Relaxed structures: Im-3m Nb(100) on Cmc21 Ca3Ti2O7(100)

5 cells of Nb(100) on 2 of Ca3Ti2O7(100), with [012] along [011]; the film is strained by +4.4% and +3.7% in the plane and −4.0% along its normal. The learned potential PET-MAD placed the film on the substrate, for up to three pairs of terminations. DFT then relaxed up to 6 Å on each side of the interface, with the rest of the substrate held and the rest of the film rigid, and the same atoms of each slab alone.

The interface (Ca24Nb35O56Ti16), relaxed in r2SCAN+rVV10:
131
Lattice="5.3996 5.4357 0 -5.3996 5.4357 0 0 0 43.2" pbc="T T F"
O 1.698 2.784 7.235
O -1.695 5.501 7.236
O 3.705 5.501 7.236
O 1.698 8.219 7.235
Ca -1.449 3.181 7.447
Ca -3.943 5.895 7.447
Ca 1.457 5.895 7.447
Ca -1.449 8.617 7.447
O -0.248 1.801 8.858
O 0.252 4.52 8.859
O -0.248 7.237 8.858
O 0.252 9.956 8.859
Ti 1.35 2.978 9.089
Ti -1.346 5.697 9.091
Ti 4.054 5.697 9.091
Ti 1.35 8.413 9.089
O -2.453 4.013 9.393
O 2.946 4.013 9.393
O -2.944 6.73 9.392
O 2.455 6.73 9.392
O 0.969 3.008 11.04
O -0.968 5.726 11.039
O 4.432 5.726 11.039
O 0.969 8.444 11.04
Ca -1.359 2.73 11.054
Ca -4.036 5.445 11.054
Ca 1.363 5.445 11.054
Ca -1.359 8.165 11.054
O -2.491 4.061 12.663
O 2.909 4.061 12.663
O -2.909 6.779 12.663
O 2.491 6.779 12.663
Ti 1.348 2.946 12.958
Ti -1.348 5.663 12.958
Ti 4.052 5.664 12.958
Ti 1.348 8.381 12.958
O -0.211 1.768 13.196
O 0.211 4.486 13.196
O -0.211 7.203 13.196
O 0.211 9.921 13.196
Ca -1.393 3.125 14.67
Ca -4.006 5.843 14.67
Ca 1.393 5.843 14.67
Ca -1.393 8.561 14.67
O 1.687 2.821 14.864
O -1.687 5.539 14.864
O 3.713 5.539 14.864
O 1.687 8.257 14.864
O -1.013 2.821 16.897
O -4.387 5.539 16.897
O 1.013 5.539 16.897
O -1.013 8.257 16.897
Ca 1.306 3.125 17.091
Ca -1.306 5.843 17.091
Ca 4.093 5.843 17.091
Ca 1.306 8.561 17.091
O -2.489 4.486 18.565
O 2.911 4.486 18.565
O -2.911 7.203 18.565
O 2.489 7.203 18.565
Ti -1.352 2.946 18.803
Ti -4.048 5.664 18.803
Ti 1.352 5.664 18.803
Ti -1.352 8.381 18.803
O -0.209 1.343 19.098
O 0.209 4.061 19.098
O -0.209 6.779 19.098
O 0.209 9.497 19.098
Ca 1.312 2.722 20.723
O -1.703 3.064 20.736
Ca 4.144 5.386 20.746
Ca -1.385 5.498 20.703
O 1.793 5.69 20.735
Ca 1.331 8.151 20.707
O -3.73 5.751 20.758
O -1.75 8.384 20.76
O -0.178 6.742 22.366
O 0.205 9.454 22.35
O -0.228 1.383 22.469
O 0.241 4.089 22.471
Ti -1.373 2.974 22.594
Ti 1.422 5.647 22.586
Ti -4.074 5.638 22.677
Ti -1.364 8.313 22.666
O 2.528 7.223 22.811
O -2.519 4.511 22.858
O 2.957 4.452 22.954
O -2.937 7.171 22.981
Ca -1.186 5.669 24.318
Ca 1.299 8.46 24.256
Ca 1.324 3.177 24.362
Ca 3.993 5.973 24.386
O -1.177 3.073 24.643
O -4.568 5.365 24.619
O 1.287 5.71 24.624
O -0.957 8.024 24.62
Nb -1.774 3.406 26.576
Nb -4.687 5.13 26.634
Nb 1.798 6.041 26.593
Nb -0.91 7.722 26.638
Nb 1.34 2.792 27.333
Nb 1.308 8.299 28.137
Nb -0.902 1.582 28.219
Nb 3.483 4.143 28.207
Nb 0.056 5.033 28.227
Nb -2.795 6.063 28.222
Nb -1.948 3.882 29.808
Nb 2.338 6.111 29.807
Nb -0.852 7.25 29.816
Nb 0.265 10.45 29.813
Nb 1.315 2.834 29.971
Nb -0.862 1.759 31.38
Nb 3.458 3.934 31.38
Nb 0.218 5.021 31.38
Nb -3.021 6.108 31.38
Nb 1.298 8.282 31.38
Nb 1.3 2.848 32.973
Nb -1.94 3.935 32.973
Nb 2.38 6.109 32.973
Nb -0.86 7.196 32.973
Nb 0.22 10.457 32.973
Nb -0.863 1.756 34.6
Nb 3.456 3.931 34.6
Nb 0.217 5.018 34.6
Nb -3.023 6.105 34.6
Nb 1.296 8.279 34.6
Nb 1.295 2.837 35.965
Nb -1.945 3.924 35.965
Nb 2.375 6.099 35.965
Nb -0.865 7.186 35.965
Nb 0.215 10.447 35.965

The strained slab of Im-3m Nb(100) alone (Nb35), relaxed in r2SCAN+rVV10:
35
Lattice="5.3996 5.4357 0 -5.3996 5.4357 0 0 0 22.4" pbc="T T F"
Nb 1.316 2.843 6.672
Nb -1.924 3.93 6.672
Nb 2.396 6.104 6.672
Nb -0.844 7.192 6.672
Nb 0.237 10.453 6.672
Nb -0.844 1.755 8.019
Nb 3.476 3.929 8.019
Nb 0.236 5.016 8.019
Nb -3.003 6.104 8.019
Nb 1.316 8.278 8.019
Nb 1.317 2.842 9.637
Nb -1.923 3.929 9.636
Nb 2.397 6.104 9.636
Nb -0.843 7.191 9.636
Nb 0.237 10.452 9.636
Nb -0.843 1.755 11.197
Nb 3.477 3.93 11.197
Nb 0.237 5.017 11.197
Nb -3.003 6.104 11.197
Nb 1.317 8.278 11.197
Nb 1.318 2.843 12.79
Nb -1.922 3.931 12.79
Nb 2.398 6.105 12.79
Nb -0.842 7.192 12.79
Nb 0.238 10.453 12.79
Nb -0.845 1.752 14.418
Nb 3.475 3.927 14.418
Nb 0.235 5.014 14.418
Nb -3.005 6.101 14.418
Nb 1.315 8.275 14.418
Nb 1.313 2.833 15.782
Nb -1.927 3.92 15.782
Nb 2.393 6.095 15.782
Nb -0.847 7.182 15.782
Nb 0.233 10.443 15.782
